Relaxed structures: R-3c GaF3(10-14) on R-3m LaSb5O12(10-14)

2 cells of GaF3(10-14) on 1 of LaSb5O12(10-14), with [20-2-1] along [1-210]; the film is strained by +3.9% and +2.6% in the plane and −1.5% along its normal. The learned potential PET-MAD placed the film on the substrate, for up to three pairs of terminations. DFT then relaxed up to 6 Å on each side of the interface, with the rest of the substrate held and the rest of the film rigid, and the same atoms of each slab alone.

The strained slab of R-3c GaF3(10-14) alone (84 F and 28 Ga atoms), relaxed in r2SCAN+rVV10:
112
Lattice="7.285 0 0 0 10.0328 0 0 0 32" pbc="T T F"
F 4.519 5.02 6.787
F 0.917 9.021 6.824
F 4.571 0.257 6.886
F 0.962 3.772 6.92
Ga 4.345 4.532 8.424
Ga 0.709 9.587 8.433
Ga 4.358 9.603 8.449
Ga 0.723 4.518 8.453
F 2.537 0.093 8.615
F 6.181 4.016 8.607
F 2.537 5.107 8.592
F 6.18 9.031 8.586
F 0.254 6.156 9.24
F 3.894 7.966 9.24
F 0.244 1.17 9.254
F 3.884 2.922 9.256
F 4.703 0.534 10.012
F 1.058 3.557 10.018
F 4.687 5.564 9.952
F 1.042 8.562 9.964
Ga 0.506 2.026 10.937
Ga 4.147 2.061 10.936
Ga 0.504 7.042 10.915
Ga 4.146 7.078 10.911
F 2.338 1.494 10.974
F 5.978 2.589 10.971
F 2.335 6.521 10.95
F 5.976 7.599 10.952
F 0.026 0.448 11.837
F 3.665 3.64 11.835
F 0.036 5.47 11.837
F 3.671 8.651 11.835
F 4.426 1.111 12.547
F 0.791 2.973 12.55
F 4.425 6.116 12.522
F 0.789 7.999 12.525
F 2.111 0.1 13.488
F 5.766 3.985 13.466
Ga 0.299 4.549 13.468
Ga 3.94 4.552 13.464
F 2.111 5.116 13.488
F 5.766 9.001 13.466
Ga 0.299 9.565 13.468
Ga 3.94 9.569 13.464
F 7.037 1.103 14.395
F 3.435 2.986 14.397
F 7.037 6.12 14.395
F 3.435 8.002 14.397
F 4.2 0.466 15.087
F 0.552 3.608 15.083
F 4.2 5.482 15.087
F 0.552 8.625 15.083
F 1.851 1.476 16.015
Ga 0.025 2.044 16.013
Ga 3.668 2.041 16.017
F 5.481 2.608 16.037
F 1.851 6.493 16.015
Ga 0.025 7.061 16.013
Ga 3.668 7.057 16.017
F 5.481 7.625 16.037
F 6.805 0.478 16.946
F 3.122 3.612 16.945
F 6.805 5.494 16.946
F 3.122 8.628 16.945
F 3.922 1.1 17.632
F 0.285 2.974 17.637
F 3.922 6.117 17.632
F 0.285 7.99 17.637
F 1.566 0.1 18.587
F 5.221 3.985 18.564
Ga 7.038 4.549 18.566
Ga 3.395 4.552 18.562
F 1.566 5.116 18.587
F 5.221 9.001 18.564
Ga 3.395 9.569 18.562
Ga 7.038 9.565 18.566
F 6.492 1.103 19.494
F 2.89 2.986 19.495
F 6.492 6.12 19.494
F 2.89 8.002 19.495
F 3.657 0.449 20.199
F 7.282 3.633 20.203
F 3.657 5.465 20.199
F 7.282 8.649 20.203
F 1.325 1.507 21.068
Ga 3.163 2.026 21.105
Ga 6.793 2.056 21.1
F 4.971 2.6 21.075
F 1.325 6.524 21.068
Ga 3.163 7.042 21.105
Ga 6.793 7.072 21.1
F 4.971 7.617 21.075
F 6.24 0.535 22.032
F 6.24 5.551 22.032
F 2.63 3.539 22.074
F 2.63 8.556 22.074
F 3.424 1.147 22.774
F 7.061 2.92 22.781
F 3.424 6.163 22.774
F 7.061 7.937 22.781
F 1.135 0.052 23.403
F 4.778 3.977 23.444
F 1.135 5.068 23.403
F 4.778 8.994 23.444
Ga 2.969 4.553 23.61
Ga 6.598 4.55 23.578
Ga 2.969 9.57 23.61
Ga 6.598 9.567 23.578
F 6.398 0.218 25.145
F 6.398 5.234 25.145
F 2.783 4.085 25.257
F 2.783 9.101 25.257
